Relaxed structures from a DFT study of octafluorocyclobutane adsorbed on bare anatase TiO2(101)

They can include metastable forms and reference structures, such as a clean host or a free molecule. Learned potentials proposed many of the starting structures, and made any amorphous part.

A slab (C4F8O96Ti48), relaxed in r2SCAN+rVV10 with the first 36 atoms held:
156
Lattice="11.3252 0 0 0 10.2475 0 0 0 34" pbc="T T F"
O 3.773 1.525 5
O 7.548 1.525 5
O 11.323 1.525 5
O 1.885 6.649 5
O 5.661 6.649 5
O 9.436 6.649 5
O 1.886 3.627 5.66
O 5.661 3.627 5.66
O 9.436 3.627 5.66
O 3.773 8.751 5.66
O 7.548 8.751 5.66
O 11.323 8.751 5.66
Ti 3.774 3.12 5.878
Ti 7.549 3.12 5.878
Ti 11.324 3.12 5.878
Ti 1.886 8.243 5.878
Ti 5.661 8.243 5.878
Ti 9.436 8.243 5.878
Ti 3.773 0.345 6.408
Ti 7.548 0.345 6.408
Ti 11.323 0.345 6.408
O 3.773 5.083 6.402
O 7.548 5.083 6.402
O 11.323 5.083 6.402
Ti 1.885 5.469 6.408
Ti 5.66 5.469 6.408
Ti 9.435 5.469 6.408
O 1.886 10.207 6.402
O 5.661 10.207 6.402
O 9.436 10.207 6.402
O 3.773 2.171 7.378
O 7.549 2.171 7.378
O 11.324 2.171 7.378
O 1.886 7.295 7.378
O 5.661 7.295 7.378
O 9.436 7.295 7.378
O 1.886 5.04 8.452
O 5.661 5.04 8.451
O 9.436 5.04 8.451
O 3.773 10.164 8.451
O 7.548 10.164 8.451
O 11.324 10.164 8.451
Ti 3.773 1.669 9.322
Ti 7.549 1.669 9.321
Ti 11.324 1.669 9.321
Ti 1.886 6.791 9.321
Ti 5.661 6.793 9.322
Ti 9.436 6.793 9.322
O 1.886 2.069 9.372
O 5.661 2.07 9.371
O 9.436 2.07 9.371
O 3.773 7.193 9.371
O 7.548 7.193 9.37
O 11.324 7.193 9.371
O 3.773 3.565 9.944
O 7.549 3.565 9.944
O 11.324 3.565 9.944
O 1.886 8.688 9.943
O 5.661 8.688 9.943
O 9.436 8.688 9.943
Ti 1.886 3.95 9.994
Ti 5.661 3.951 9.991
Ti 9.436 3.951 9.99
Ti -0.001 9.074 9.99
Ti 3.773 9.074 9.991
Ti 7.548 9.074 9.99
O -0.001 0.608 10.845
O 3.773 0.608 10.845
O 7.549 0.608 10.844
O 1.886 5.731 10.846
O 5.661 5.732 10.844
O 9.436 5.732 10.844
O 1.886 3.524 11.965
O 5.659 3.527 11.96
O 9.439 3.527 11.959
O -0.001 8.65 11.959
O 3.773 8.65 11.959
O 7.549 8.649 11.959
Ti 3.774 0.185 12.813
Ti 7.549 0.185 12.812
Ti 11.324 0.186 12.812
Ti 1.886 5.305 12.813
Ti 5.661 5.309 12.814
Ti 9.436 5.31 12.814
O 1.886 0.572 12.863
O 5.661 0.571 12.861
O 9.437 0.572 12.861
O -0.001 5.695 12.86
O 3.773 5.695 12.861
O 7.549 5.695 12.86
O 3.774 2.064 13.44
O 7.549 2.067 13.428
O 11.324 2.064 13.443
O 1.886 7.189 13.436
O 5.661 7.189 13.437
O 9.436 7.189 13.436
Ti 1.886 2.463 13.495
Ti 5.662 2.467 13.483
Ti 9.436 2.467 13.483
Ti 0 7.589 13.482
Ti 3.773 7.589 13.483
Ti 7.549 7.591 13.484
O 0 9.342 14.35
O 1.886 4.221 14.355
O 5.661 4.221 14.352
O 9.436 4.222 14.351
O 3.773 9.342 14.35
O 7.549 9.344 14.35
O 1.891 1.966 15.441
O 5.673 1.972 15.428
O 9.421 1.973 15.427
O -0.001 7.092 15.43
O 3.773 7.092 15.431
O 7.549 7.09 15.432
Ti 1.885 3.8 16.392
Ti 5.661 3.799 16.395
Ti 9.438 3.799 16.395
O 3.773 4.189 16.393
O 7.549 4.189 16.392
O 11.324 4.191 16.388
Ti 3.776 8.924 16.39
Ti 7.549 8.917 16.396
Ti 11.322 8.926 16.386
O 1.887 9.316 16.392
O 5.664 9.308 16.385
O 9.433 9.308 16.386
Ti 1.889 1.014 16.949
Ti 5.666 1.021 16.926
Ti 9.432 1.021 16.924
Ti -0.001 6.149 16.933
Ti 3.773 6.148 16.933
Ti 7.549 6.143 16.932
O 3.784 0.522 17.132
O 11.314 0.524 17.122
O 7.549 0.511 17.16
O 1.886 5.641 17.158
O 5.661 5.64 17.157
O 9.437 5.64 17.158
O 1.88 2.633 17.808
O 5.662 2.621 17.802
O 9.442 2.62 17.802
O 7.549 7.744 17.807
O -0.001 7.753 17.802
O 3.774 7.75 17.803
F 1.872 0.265 19.279
F 0.251 1.496 20.117
F 3.698 2.048 20.101
C 1.493 1.069 20.308
F 2.07 3.456 20.531
C 2.508 2.212 20.686
C 1.717 0.412 21.717
F 2.5 9.578 21.652
C 2.503 1.692 22.172
F 0.606 0.141 22.398
F 3.701 1.471 22.709
F 1.771 2.474 22.976

A slab (C4F8O96Ti48), relaxed in r2SCAN+rVV10 with the first 36 atoms held:
156
Lattice="11.3252 0 0 0 10.2475 0 0 0 34" pbc="T T F"
O 3.773 1.525 5
O 7.548 1.525 5
O 11.323 1.525 5
O 1.885 6.649 5
O 5.661 6.649 5
O 9.436 6.649 5
O 1.886 3.627 5.66
O 5.661 3.627 5.66
O 9.436 3.627 5.66
O 3.773 8.751 5.66
O 7.548 8.751 5.66
O 11.323 8.751 5.66
Ti 3.774 3.12 5.878
Ti 7.549 3.12 5.878
Ti 11.324 3.12 5.878
Ti 1.886 8.243 5.878
Ti 5.661 8.243 5.878
Ti 9.436 8.243 5.878
Ti 3.773 0.345 6.408
Ti 7.548 0.345 6.408
Ti 11.323 0.345 6.408
O 3.773 5.083 6.402
O 7.548 5.083 6.402
O 11.323 5.083 6.402
Ti 1.885 5.469 6.408
Ti 5.66 5.469 6.408
Ti 9.435 5.469 6.408
O 1.886 10.207 6.402
O 5.661 10.207 6.402
O 9.436 10.207 6.402
O 3.773 2.171 7.378
O 7.549 2.171 7.378
O 11.324 2.171 7.378
O 1.886 7.295 7.378
O 5.661 7.295 7.378
O 9.436 7.295 7.378
O 1.886 5.04 8.451
O 5.66 5.04 8.451
O 9.436 5.041 8.45
O 3.774 10.163 8.452
O 7.548 10.162 8.452
O 11.324 10.162 8.451
Ti 0 1.667 9.322
Ti 3.774 1.667 9.322
Ti 7.548 1.666 9.322
Ti 1.886 6.793 9.322
Ti 5.661 6.792 9.322
Ti 9.436 6.794 9.32
O 1.886 2.068 9.371
O 5.661 2.068 9.371
O 9.436 2.068 9.371
O 3.774 7.193 9.371
O 7.549 7.193 9.371
O 11.324 7.193 9.37
O -0.001 3.564 9.94
O 3.774 3.564 9.942
O 7.548 3.564 9.94
O 1.886 8.688 9.946
O 5.661 8.687 9.946
O 9.436 8.688 9.945
Ti 1.886 3.95 9.99
Ti 5.661 3.95 9.99
Ti 9.436 3.948 9.987
Ti -0.001 9.074 9.992
Ti 3.774 9.074 9.993
Ti 7.548 9.074 9.994
O 0.001 0.607 10.845
O 3.774 0.608 10.846
O 7.547 0.606 10.845
O 1.886 5.731 10.844
O 5.662 5.731 10.844
O 9.436 5.732 10.844
O 1.887 3.525 11.959
O 5.661 3.525 11.959
O 9.437 3.525 11.952
O 3.775 8.65 11.963
O 7.551 8.646 11.965
O 11.322 8.648 11.963
Ti 0.002 0.182 12.815
Ti 3.774 0.183 12.816
Ti 7.547 0.18 12.816
Ti 1.888 5.308 12.813
Ti 5.662 5.308 12.813
Ti 9.437 5.313 12.804
O 1.887 0.569 12.863
O 5.661 0.568 12.863
O 9.437 0.568 12.855
O 3.774 5.694 12.861
O 7.55 5.696 12.863
O 11.324 5.696 12.861
O 0 2.064 13.432
O 3.774 2.064 13.437
O 7.548 2.064 13.431
O 1.888 7.189 13.432
O 5.661 7.188 13.436
Ti 1.887 2.467 13.484
Ti 5.662 2.466 13.484
Ti 9.436 2.459 13.47
O 9.437 7.185 13.453
Ti 0.001 7.59 13.489
Ti 3.774 7.589 13.488
Ti 7.548 7.589 13.495
O 1.888 4.219 14.35
O 5.661 4.218 14.35
O 9.437 4.213 14.34
O 3.774 9.343 14.356
O 7.551 9.345 14.357
O 11.322 9.345 14.354
O 1.886 1.967 15.433
O 5.664 1.966 15.432
O 9.436 1.963 15.418
O 0.029 7.098 15.435
O 3.773 7.091 15.434
O 7.523 7.095 15.443
Ti 1.887 3.796 16.397
Ti 5.662 3.797 16.395
Ti 9.438 3.811 16.353
O 0.004 4.188 16.377
O 3.774 4.186 16.384
O 7.547 4.187 16.381
Ti 3.774 8.921 16.401
Ti 7.551 8.919 16.404
Ti 11.322 8.921 16.401
O 1.886 9.311 16.399
O 5.663 9.311 16.4
O 9.437 9.315 16.39
Ti 1.886 1.021 16.933
Ti 5.664 1.022 16.933
Ti 9.437 1.03 16.926
Ti 0.005 6.143 16.932
Ti 3.774 6.141 16.935
Ti 7.547 6.141 16.944
O 9.44 5.658 17.072
O 3.774 0.517 17.156
O 7.552 0.52 17.161
O 11.322 0.52 17.158
O 1.89 5.633 17.167
O 5.657 5.634 17.164
O 1.884 2.622 17.808
O 5.661 2.623 17.806
O 9.439 2.641 17.785
O 3.774 7.744 17.808
O 7.562 7.745 17.814
O 11.312 7.743 17.809
F 7.943 4.996 19.418
F 10.675 4.682 19.461
F 7.814 2.907 20.085
C 8.4 4.072 20.298
C 9.974 4.066 20.421
F 10.449 2.837 20.622
F 10.132 6.179 21.571
C 8.309 4.613 21.772
C 9.853 4.883 21.758
F 7.532 5.678 21.952
F 7.976 3.643 22.632
F 10.54 4.406 22.793

A slab (C4F8O96Ti48), relaxed in r2SCAN+rVV10 with the first 36 atoms held:
156
Lattice="11.3252 0 0 0 10.2475 0 0 0 34" pbc="T T F"
O 3.773 1.525 5
O 7.548 1.525 5
O 11.323 1.525 5
O 1.885 6.649 5
O 5.661 6.649 5
O 9.436 6.649 5
O 1.886 3.627 5.66
O 5.661 3.627 5.66
O 9.436 3.627 5.66
O 3.773 8.751 5.66
O 7.548 8.751 5.66
O 11.323 8.751 5.66
Ti 3.774 3.12 5.878
Ti 7.549 3.12 5.878
Ti 11.324 3.12 5.878
Ti 1.886 8.243 5.878
Ti 5.661 8.243 5.878
Ti 9.436 8.243 5.878
Ti 3.773 0.345 6.408
Ti 7.548 0.345 6.408
Ti 11.323 0.345 6.408
O 3.773 5.083 6.402
O 7.548 5.083 6.402
O 11.323 5.083 6.402
Ti 1.885 5.469 6.408
Ti 5.66 5.469 6.408
Ti 9.435 5.469 6.408
O 1.886 10.207 6.402
O 5.661 10.207 6.402
O 9.436 10.207 6.402
O 3.773 2.171 7.378
O 7.549 2.171 7.378
O 11.324 2.171 7.378
O 1.886 7.295 7.378
O 5.661 7.295 7.378
O 9.436 7.295 7.378
O 1.886 5.039 8.452
O 5.66 5.04 8.451
O 9.436 5.04 8.451
O 3.773 10.164 8.451
O 7.548 10.164 8.451
O 11.323 10.164 8.451
Ti 3.773 1.669 9.322
Ti 7.548 1.669 9.321
Ti 11.324 1.669 9.321
Ti 1.886 6.79 9.322
Ti 5.661 6.793 9.322
Ti 9.436 6.793 9.322
O 1.886 2.069 9.372
O 5.661 2.069 9.371
O 9.436 2.069 9.371
O 3.773 7.192 9.371
O 7.548 7.193 9.37
O 11.324 7.192 9.371
O 3.773 3.564 9.944
O 7.548 3.564 9.944
O 11.324 3.564 9.944
O 1.886 8.688 9.943
O 5.661 8.688 9.943
O 9.436 8.688 9.943
Ti 1.886 3.949 9.994
Ti 5.661 3.951 9.991
Ti 9.436 3.951 9.99
Ti 3.773 9.074 9.99
Ti 7.548 9.074 9.989
Ti 11.324 9.074 9.99
O 3.773 0.608 10.845
O 7.548 0.607 10.844
O 11.324 0.608 10.845
O 1.886 5.73 10.846
O 5.661 5.732 10.844
O 9.435 5.732 10.844
O 1.885 3.523 11.965
O 5.659 3.527 11.96
O 9.438 3.526 11.959
O 3.773 8.649 11.959
O 7.548 8.649 11.959
O 11.324 8.649 11.959
Ti 3.773 0.184 12.813
Ti 7.548 0.184 12.812
Ti 11.323 0.185 12.812
Ti 1.886 5.304 12.814
Ti 5.66 5.309 12.814
Ti 9.435 5.309 12.814
O 1.885 0.571 12.863
O 5.66 0.57 12.861
O 9.436 0.571 12.861
O 3.772 5.694 12.86
O 7.548 5.694 12.86
O 11.324 5.694 12.86
O 3.773 2.064 13.44
O 7.548 2.067 13.428
O 11.323 2.063 13.443
O 1.885 7.188 13.436
O 5.66 7.189 13.437
O 9.436 7.189 13.436
Ti 1.886 2.463 13.495
Ti 5.661 2.466 13.483
Ti 9.435 2.466 13.482
Ti -0.001 7.588 13.482
Ti 3.772 7.588 13.482
Ti 7.548 7.59 13.483
O 11.323 9.341 14.35
O 1.886 4.22 14.355
O 5.659 4.221 14.352
O 9.436 4.221 14.351
O 3.772 9.341 14.35
O 7.548 9.343 14.35
O 1.89 1.965 15.442
O 5.672 1.971 15.427
O 9.42 1.972 15.427
O 3.772 7.09 15.431
O 7.548 7.089 15.432
O 11.324 7.09 15.43
Ti 1.884 3.797 16.394
Ti 5.66 3.798 16.394
Ti 9.437 3.798 16.395
O 3.772 4.187 16.394
O 7.548 4.188 16.392
O 11.323 4.189 16.389
Ti 3.775 8.923 16.389
Ti 7.547 8.916 16.396
Ti 11.32 8.925 16.386
O 1.885 9.314 16.392
O 5.662 9.307 16.385
O 9.432 9.306 16.385
Ti 1.887 1.012 16.949
Ti 5.665 1.02 16.925
Ti 9.43 1.02 16.924
Ti 3.772 6.146 16.933
Ti 7.548 6.142 16.932
Ti 11.323 6.148 16.933
O 3.783 0.521 17.13
O 11.312 0.522 17.122
O 7.547 0.51 17.159
O 1.885 5.64 17.159
O 5.66 5.639 17.157
O 9.436 5.639 17.158
O 1.877 2.63 17.81
O 5.662 2.62 17.802
O 9.441 2.619 17.802
O 3.773 7.749 17.803
O 7.548 7.742 17.806
O 11.323 7.751 17.802
F 1.864 0.245 19.269
F 0.262 1.479 20.138
F 3.713 2.001 20.088
C 1.503 1.042 20.311
F 2.104 3.422 20.546
C 2.531 2.173 20.686
F 2.518 9.533 21.624
C 1.74 0.369 21.71
C 2.538 1.641 22.169
F 0.636 0.096 22.401
F 3.739 1.409 22.694
F 1.817 2.419 22.985
